Relaxed structures: P42/nmc HfO2(100) on Immm RbO(001)

4 cells of HfO2(100) on 3 of RbO(001), with [010] along [110]; the film is strained by +1.9% and −1.2% in the plane and −0.5% along its normal. The learned potential PET-MAD placed the film on the substrate, for up to three pairs of terminations. DFT then relaxed up to 6 Å on each side of the interface, with the rest of the substrate held and the rest of the film rigid, and the same atoms of each slab alone.

The interface (44 Hf, 124 O and 36 Rb atoms), relaxed in r2SCAN+rVV10:
204
Lattice="4.14 5.951 0 -8.2801 5.951 0 0 0 56" pbc="T T F"
Rb -4.15 5.941 7.416
Rb -0.01 5.941 7.416
Rb 4.13 5.941 7.416
O -6.219 5.193 8.997
O -2.079 5.193 8.997
O 2.061 5.193 8.997
O -6.218 6.704 8.993
O -2.078 6.704 8.993
O 2.062 6.704 8.993
Rb -2.071 2.973 10.616
Rb 2.069 2.973 10.616
Rb -2.071 8.924 10.616
Rb -4.145 5.951 10.725
Rb -0.005 5.951 10.725
Rb 4.135 5.951 10.725
O -0.004 2.219 12.421
O -4.141 3.724 12.418
O -0.001 3.724 12.418
O -4.144 8.17 12.421
O -0.004 8.17 12.421
O -4.141 9.675 12.418
Rb -2.07 2.975 14.129
Rb 2.07 2.975 14.129
Rb -2.07 8.927 14.129
Rb 0 0 14.193
Rb -4.14 5.951 14.193
Rb 0 5.951 14.193
O -6.21 5.193 15.917
O -2.07 5.193 15.917
O 2.07 5.193 15.917
O -6.21 6.709 15.917
O -2.07 6.709 15.917
O 2.07 6.709 15.917
Rb 0 0 17.641
Rb -4.14 5.951 17.641
Rb 0 5.951 17.641
Rb -2.07 2.975 17.705
Rb 2.07 2.975 17.705
Rb -2.07 8.927 17.705
O 0 2.218 19.43
O -4.14 3.733 19.43
O 0 3.733 19.43
O -4.14 8.169 19.43
O 0 8.169 19.43
O -4.14 9.684 19.43
Rb 0 0 21.218
Rb -2.07 2.975 21.154
Rb 2.07 2.975 21.154
Rb -4.14 5.951 21.218
Rb 0 5.951 21.218
Rb -2.07 8.927 21.154
O -6.252 5.237 22.94
O -2.055 5.189 22.92
O -6.255 6.735 22.941
O -2.056 6.685 22.907
O 2.069 5.189 22.981
O 2.074 6.687 22.978
Rb -2.163 8.926 24.5
Rb -2.032 2.977 24.609
Rb 1.96 2.977 24.691
Rb -4.158 5.982 24.672
Rb -0.01 5.954 24.784
Rb 4.106 5.953 24.833
O -4.244 3.786 26.138
O -0.032 8.249 26.197
O -4.204 9.6 26.317
O -4.153 8.116 26.378
O -0.122 2.284 26.571
O -0.002 3.762 26.602
Rb -2.052 8.938 27.758
Rb -2.324 3.367 27.887
Rb -6.165 8.705 28.039
O 0.619 2.287 30.646
O -1.34 3.696 30.622
O -3.528 5.247 30.645
O 2.683 5.256 30.647
O -5.48 6.689 30.603
O 0.736 6.692 30.607
O -1.446 8.25 30.643
O -3.41 9.646 30.603
Hf -1.447 1.544 30.907
Hf -5.599 4.56 30.925
Hf 0.598 4.569 30.894
Hf -3.535 7.508 30.909
Hf -2.457 4.497 32.211
Hf -6.607 7.495 32.205
Hf -0.388 7.491 32.199
Hf -4.536 10.45 32.2
O -2.534 2.338 32.446
O 1.612 3.794 32.441
O -6.681 5.326 32.446
O -0.472 5.334 32.437
O -2.521 6.763 32.446
O -4.613 8.296 32.443
O -0.445 0.806 32.453
O -4.587 3.79 32.457
O 1.131 1.903 34.205
O -3.008 4.875 34.207
O 3.2 4.862 34.202
O -0.938 7.844 34.204
Hf -1.164 1.407 34.337
O -0.903 3.415 34.339
Hf -5.302 4.38 34.342
Hf 0.912 4.378 34.335
O -5.041 6.388 34.348
Hf -3.23 7.353 34.337
O -2.968 9.361 34.346
O 1.173 6.385 34.351
O -0.299 0.741 36.018
O -2.383 2.225 36.021
O -4.439 3.716 36.018
O 1.771 3.716 36.018
Hf -2.176 4.282 36.018
O -6.523 5.2 36.021
O -0.313 5.2 36.021
O -2.369 6.692 36.018
Hf -6.316 7.258 36.018
Hf -0.106 7.258 36.018
O -4.453 8.176 36.021
Hf -4.246 10.233 36.018
Hf -1.132 1.349 37.791
O 1.136 1.924 37.791
O -0.925 3.408 37.794
Hf -5.272 4.324 37.791
Hf 0.938 4.324 37.791
O -3.005 4.899 37.791
O 3.206 4.899 37.791
O -5.065 6.383 37.794
O 1.145 6.383 37.794
Hf -3.203 7.3 37.791
O -0.934 7.875 37.791
O -2.995 9.359 37.794
O -0.299 0.741 39.564
O -2.383 2.225 39.566
O -4.439 3.716 39.564
O 1.771 3.716 39.564
Hf -2.176 4.282 39.564
O -6.523 5.2 39.566
O -0.313 5.2 39.566
O -2.369 6.692 39.564
Hf -6.316 7.258 39.564
Hf -0.106 7.258 39.564
O -4.453 8.176 39.566
Hf -4.246 10.233 39.564
Hf -1.132 1.349 41.337
O 1.136 1.924 41.337
O -0.925 3.408 41.339
Hf -5.272 4.324 41.337
Hf 0.938 4.324 41.337
O -3.005 4.899 41.337
O 3.206 4.899 41.337
O -5.065 6.383 41.339
O 1.145 6.383 41.339
Hf -3.203 7.3 41.337
O -0.934 7.875 41.337
O -2.995 9.359 41.339
O -0.299 0.741 43.109
O -2.383 2.225 43.112
O -4.439 3.716 43.109
O 1.771 3.716 43.109
Hf -2.176 4.282 43.109
O -6.523 5.2 43.112
O -0.313 5.2 43.112
O -2.369 6.692 43.109
Hf -6.316 7.258 43.109
Hf -0.106 7.258 43.109
O -4.453 8.176 43.112
Hf -4.246 10.233 43.109
Hf -1.158 1.403 44.786
O -0.889 3.405 44.776
Hf -5.298 4.379 44.786
Hf 0.912 4.379 44.786
O -5.029 6.381 44.776
O 1.181 6.381 44.776
Hf -3.228 7.354 44.786
O -2.959 9.356 44.776
O 1.142 1.887 44.932
O -2.998 4.863 44.932
O 3.212 4.863 44.932
O -0.928 7.838 44.932
O -0.471 0.831 46.685
O -2.562 2.361 46.706
O -4.611 3.807 46.685
O 1.599 3.807 46.685
O -6.702 5.337 46.706
O -0.492 5.337 46.706
O -2.541 6.782 46.685
O -4.632 8.312 46.706
Hf -2.482 4.521 46.95
Hf -6.622 7.497 46.95
Hf -0.412 7.497 46.95
Hf -4.552 10.472 46.95
Hf -1.48 1.583 48.233
Hf -5.62 4.558 48.233
Hf 0.59 4.558 48.233
Hf -3.55 7.534 48.233
O 0.597 2.304 48.497
O -1.356 3.714 48.546
O -3.543 5.28 48.497
O 2.667 5.28 48.497
O -5.496 6.689 48.546
O 0.714 6.689 48.546
O -1.473 8.255 48.497
O -3.426 9.665 48.546

The strained slab of P42/nmc HfO2(100) alone (44 Hf and 88 O atoms), relaxed in r2SCAN+rVV10:
132
Lattice="4.14 5.951 0 -8.2801 5.951 0 0 0 32" pbc="T T F"
O -1.336 3.704 7.037
O -5.476 6.679 7.037
O 0.734 6.679 7.037
O -3.406 9.655 7.037
O 0.616 2.29 7.079
O -3.523 5.266 7.08
O 2.687 5.267 7.08
O -1.454 8.241 7.08
Hf -1.457 1.568 7.345
Hf -5.598 4.544 7.345
Hf 0.612 4.544 7.345
Hf -3.528 7.519 7.345
Hf -2.457 4.507 8.625
Hf -6.597 7.482 8.625
Hf -0.387 7.482 8.625
Hf -4.527 10.458 8.625
O -0.442 0.811 8.881
O -2.532 2.344 8.873
O -4.582 3.787 8.881
O 1.628 3.786 8.881
O -6.672 5.319 8.874
O -0.462 5.319 8.874
O -2.512 6.762 8.881
O -4.602 8.295 8.874
O 1.155 1.881 10.637
O -2.986 4.855 10.637
O 3.225 4.855 10.637
O -0.915 7.83 10.637
Hf -1.138 1.392 10.777
O -0.874 3.397 10.79
Hf -5.277 4.368 10.777
Hf 0.932 4.367 10.777
O -5.014 6.373 10.79
O 1.195 6.373 10.79
Hf -3.207 7.343 10.777
O -2.945 9.349 10.79
O -0.276 0.727 12.455
O -2.359 2.211 12.458
O -4.415 3.703 12.455
O 1.795 3.703 12.455
Hf -2.152 4.269 12.455
O -6.499 5.187 12.458
O -0.289 5.187 12.458
O -2.345 6.678 12.455
Hf -6.292 7.244 12.455
Hf -0.082 7.244 12.455
O -4.429 8.162 12.458
Hf -4.222 10.22 12.455
Hf -1.109 1.335 14.228
O 1.159 1.91 14.228
O -0.902 3.394 14.23
Hf -5.249 4.311 14.228
Hf 0.961 4.311 14.228
O -2.981 4.886 14.228
O 3.229 4.886 14.228
O -5.042 6.37 14.23
O 1.168 6.37 14.23
Hf -3.179 7.286 14.228
O -0.911 7.861 14.228
O -2.972 9.345 14.23
O -0.276 0.727 16.001
O -2.359 2.211 16.003
O -4.415 3.703 16.001
O 1.795 3.703 16.001
Hf -2.152 4.269 16.001
O -6.499 5.187 16.003
O -0.289 5.187 16.003
O -2.345 6.678 16.001
Hf -6.292 7.244 16.001
Hf -0.082 7.244 16.001
O -4.429 8.162 16.003
Hf -4.222 10.22 16.001
Hf -1.109 1.335 17.774
O 1.159 1.91 17.774
O -0.902 3.394 17.776
Hf -5.249 4.311 17.774
Hf 0.961 4.311 17.774
O -2.981 4.886 17.774
O 3.229 4.886 17.774
O -5.042 6.37 17.776
O 1.168 6.37 17.776
Hf -3.179 7.286 17.774
O -0.911 7.861 17.774
O -2.972 9.345 17.776
O -0.276 0.727 19.546
O -2.359 2.211 19.549
O -4.415 3.703 19.546
O 1.795 3.703 19.546
Hf -2.152 4.269 19.546
O -6.499 5.187 19.549
O -0.289 5.187 19.549
O -2.345 6.678 19.546
Hf -6.292 7.244 19.546
Hf -0.082 7.244 19.546
O -4.429 8.162 19.549
Hf -4.222 10.22 19.546
Hf -1.134 1.39 21.223
O -0.866 3.392 21.213
Hf -5.274 4.365 21.223
Hf 0.936 4.365 21.223
O -5.006 6.367 21.213
O 1.204 6.367 21.213
Hf -3.204 7.341 21.223
O -2.936 9.343 21.213
O 1.165 1.874 21.369
O -2.975 4.849 21.369
O 3.235 4.849 21.369
O -0.905 7.825 21.369
O -0.447 0.818 23.122
O -2.538 2.348 23.143
O -4.587 3.793 23.122
O 1.623 3.793 23.122
O -6.678 5.323 23.143
O -0.468 5.323 23.143
O -2.517 6.769 23.122
O -4.608 8.299 23.143
Hf -2.459 4.508 23.387
Hf -6.599 7.483 23.387
Hf -0.389 7.483 23.387
Hf -4.529 10.459 23.387
Hf -1.457 1.569 24.67
Hf -5.597 4.545 24.67
Hf 0.613 4.545 24.67
Hf -3.527 7.521 24.67
O 0.621 2.291 24.933
O -3.519 5.266 24.933
O 2.691 5.266 24.933
O -1.449 8.242 24.933
O -1.333 3.7 24.983
O -5.473 6.676 24.983
O 0.737 6.676 24.983
O -3.403 9.651 24.983
